Relaxed surfaces of AlFO (Cmcm)

Miller indices refer to the conventional cell with roughly a = 5.4 Å, b = 8.2 Å, c = 5.7 Å. A slab's termination, or an adsorbate's site, needn't be the most stable one. Unless it was free, the lattice is the bulk crystal's, which may come from another functional.

A (010) slab (12 Al, 12 F and 12 O atoms), relaxed in r2SCAN:
36
Lattice="5.3905 0 0 0 5.6021 0 0 0 26.5575" pbc="T T F"
F 0 2.817 7.167
F 0 5.586 7.167
Al 0 1.401 8.01
O 1.493 1.401 9.017
O 3.898 1.401 9.017
Al 2.695 0.017 9.291
Al 2.695 2.784 9.291
O 1.507 4.202 9.299
O 3.884 4.202 9.299
Al 0 4.202 10.137
F 2.695 0.11 11.149
F 2.695 2.691 11.149
F 0 2.933 11.34
F 0 5.47 11.34
Al 2.695 1.401 12.285
O 1.226 1.401 13.172
O 4.164 1.401 13.172
Al 0 0 13.279
Al 0 2.801 13.279
O 1.226 4.202 13.386
O 4.164 4.202 13.386
Al 2.695 4.202 14.272
F 0 0.132 15.218
F 0 2.669 15.218
F 2.695 2.911 15.408
F 2.695 5.492 15.408
Al 0 1.401 16.421
O 1.507 1.401 17.258
O 3.884 1.401 17.258
Al 2.695 2.819 17.266
Al 2.695 5.585 17.266
O 1.493 4.202 17.54
O 3.898 4.202 17.54
Al 0 4.202 18.548
F 0 0.016 19.39
F 0 2.785 19.39

A (112) slab (20 Al, 20 F and 20 O atoms), relaxed in r2SCAN:
60
Lattice="4.9207 0 0 -0.9845 10.618 0 0 0 26.8895" pbc="T T F"
F 3.936 10.002 6.669
F 3.452 3.363 8.083
Al 3.355 10.607 8.095
O 2.859 0.783 8.216
O -0.393 6.092 8.233
F 0.472 1.325 8.67
Al 2.087 2.187 8.811
Al -0.384 4.497 8.851
Al 3.875 7.465 8.983
O 3.518 9.199 9.211
O 1.151 3.768 9.285
F 2.201 6.873 9.3
F 3.542 4.592 10.318
O 2.537 2.162 10.562
O -0.225 7.552 10.572
F 0.629 10.067 10.614
Al 1.355 6.951 10.819
Al 1.954 3.819 11.041
Al 3.969 9.172 11.074
Al 2.591 0.653 11.364
F 2.337 8.193 11.49
O 4.168 0.07 11.721
F 0.356 3.008 11.708
O 1.406 5.469 11.659
F 1.618 0.793 12.791
O 2.75 3.765 12.782
O -0.418 8.958 12.867
F 3.562 6.272 12.995
Al 4.319 3.14 13.13
Al 0 0 13.445
Al 1.968 5.309 13.445
Al -0.383 7.478 13.759
F 0.374 4.346 13.894
O 4.355 1.66 14.023
O 1.187 6.853 14.108
F 2.318 9.825 14.099
O 2.53 5.149 15.231
F 3.58 7.61 15.182
O -0.232 10.548 15.169
F 1.599 2.425 15.4
Al 1.345 9.965 15.526
Al -0.033 1.446 15.816
Al 1.982 6.799 15.849
Al 2.581 3.667 16.07
F 3.307 0.551 16.276
O 4.162 3.066 16.318
O 1.399 8.456 16.327
F 0.394 6.026 16.571
F 1.735 3.745 17.589
O 2.785 6.85 17.604
O 0.418 1.419 17.679
Al 0.061 3.153 17.907
Al 4.32 6.121 18.039
Al 1.849 8.431 18.079
F 3.464 9.293 18.219
O 4.329 4.526 18.656
O 1.077 9.835 18.673
Al 0.582 0.011 18.794
F 0.484 7.255 18.807
F 0 0.616 20.22

A (011) slab (20 Al, 20 F and 20 O atoms), relaxed in r2SCAN:
60
Lattice="5.3905 0 0 0 9.9588 0 0 0 25.4656" pbc="T T F"
F 4.579 4.795 6.674
F 0.189 7.079 7.048
O 3.565 9.244 7.067
O 0.849 0.112 7.405
Al 5.113 8.725 7.472
Al 5.306 5.469 7.991
Al 2.565 0.086 8.226
F 0.255 3.156 8.237
Al 0.178 1.449 8.486
O 3.98 1.06 9.098
O 1.212 5.792 9.199
F 5.308 8.235 9.191
O 4.147 5.905 9.277
F 2.555 8.556 9.317
O 1.586 1.114 9.44
F 2.854 3.429 9.358
Al 2.698 5.085 9.747
Al 2.884 1.822 10.421
Al 0.011 6.793 10.398
Al 2.728 8.437 11.023
F 2.869 0.133 11.45
F 2.795 4.915 11.459
O 1.26 7.663 11.484
O 4.194 7.67 11.502
O 4.113 2.513 11.622
F 0.093 5.292 11.559
F 0.115 0.063 11.732
O 1.655 2.518 11.671
Al 0.189 1.745 12.128
Al 2.873 3.407 12.709
Al 0.036 8.386 12.71
Al 0.189 5.069 13.29
O 1.655 4.296 13.748
F 0.116 6.751 13.687
O 4.113 4.301 13.796
F 0.093 1.522 13.86
O 1.261 9.11 13.935
O 4.195 9.103 13.917
F 2.795 1.899 13.959
F 2.869 6.68 13.969
Al 2.729 8.335 14.396
Al 0.011 0.021 15.021
Al 2.884 4.991 14.998
Al 2.698 1.729 15.671
O 1.587 5.699 15.979
O 4.148 0.91 16.142
F 2.855 3.385 16.06
F 2.555 8.217 16.101
O 1.213 1.022 16.22
F 5.308 8.538 16.228
O 3.981 5.754 16.321
Al 0.179 5.365 16.933
F 0.255 3.658 17.182
Al 2.566 6.728 17.193
Al 5.307 1.346 17.428
Al 5.113 8.048 17.947
O 0.85 6.703 18.014
O 3.566 7.529 18.352
F 0.19 9.695 18.371
F 4.578 2.019 18.744

A (121) slab (32 Al, 32 F and 32 O atoms), relaxed in r2SCAN:
96
Lattice="7.7744 0 0 -0.2991 11.3201 0 0 0 26.7116" pbc="T T F"
F 3.852 2.533 7.021
F 3.651 11.174 7.552
O 1.615 1.023 8.083
Al 3.248 1.471 8.122
O 1.655 5.975 8.433
F 5.555 8.888 8.352
F 1.958 8.952 8.352
O 6.078 6.161 8.452
O 6.233 0.375 8.641
Al 4.793 10.375 8.55
Al 0.23 0.51 8.84
Al -0.014 6.074 8.759
Al 2.872 5.924 9.608
F 0.102 10.249 9.59
O 4.079 1.737 9.697
Al 5.712 7.337 9.726
Al 1.051 8.751 9.73
F 3.721 4.405 9.786
F -0.068 4.533 9.792
O -0.176 7.55 9.809
O 3.876 7.307 9.946
F 3.868 10.074 9.941
Al 5.854 1.557 10.067
O 7.669 1.621 10.163
O 5.672 3.072 11.036
Al 3.832 3.057 11.086
F 5.834 5.882 11.123
Al 6.733 4.436 11.207
F 2.02 5.684 11.172
O 5.568 8.535 11.225
O 1.905 8.844 11.233
F 5.813 0.256 11.325
O 2.033 3.015 11.32
Al 3.734 8.62 11.281
F 1.904 0.161 11.448
Al 1.033 1.643 11.46
F 3.975 1.548 12.459
Al 1.904 4.436 12.542
O 3.757 4.21 12.572
O 0.019 4.471 12.576
Al 6.626 8.539 12.589
O 3.564 10.015 12.575
F 3.636 7.325 12.661
Al 1.711 9.972 12.687
Al 4.846 0.086 12.769
F 0.064 1.351 12.84
F 7.57 7.109 12.777
O -0.155 9.944 12.826
F 1.805 2.976 13.872
Al 4.797 4.241 13.942
O 1.725 5.704 13.886
F 1.774 8.539 13.935
Al -0.141 5.675 14.024
O 5.886 0.117 14.139
O 5.78 5.632 14.136
Al 2.718 7.108 14.123
F 5.708 8.322 14.05
O 1.55 11.176 14.136
Al 7.441 11.212 14.17
F 5.668 2.78 14.252
Al 0.836 2.684 15.252
F -0.035 4.166 15.264
O 7.61 1.312 15.391
F 3.831 4.071 15.387
Al 5.61 7.028 15.431
O 7.439 6.804 15.479
O 3.776 7.112 15.487
F 7.324 9.963 15.539
Al 2.611 11.212 15.504
Al 5.812 1.27 15.625
F 3.51 9.766 15.589
O 3.971 1.255 15.676
O 1.974 2.707 16.548
Al 3.789 2.77 16.644
F 5.476 5.574 16.77
O 5.468 8.341 16.766
O 1.745 8.097 16.902
F 1.637 11.114 16.919
F 5.623 11.242 16.925
O 5.564 2.591 17.014
Al 0.519 6.896 16.982
Al 3.632 8.311 16.986
F 1.468 5.398 17.121
Al 6.472 9.724 17.104
Al 1.639 3.817 17.872
Al 1.584 9.573 17.953
O 3.41 3.952 18.071
Al 4.551 5.273 18.161
O 3.266 9.486 18.26
O -0.085 9.673 18.278
F 7.386 6.695 18.36
F 3.789 6.76 18.36
Al 6.396 2.856 18.59
O 0.254 3.304 18.629
F 5.693 4.473 19.16
F 5.791 1.795 19.69
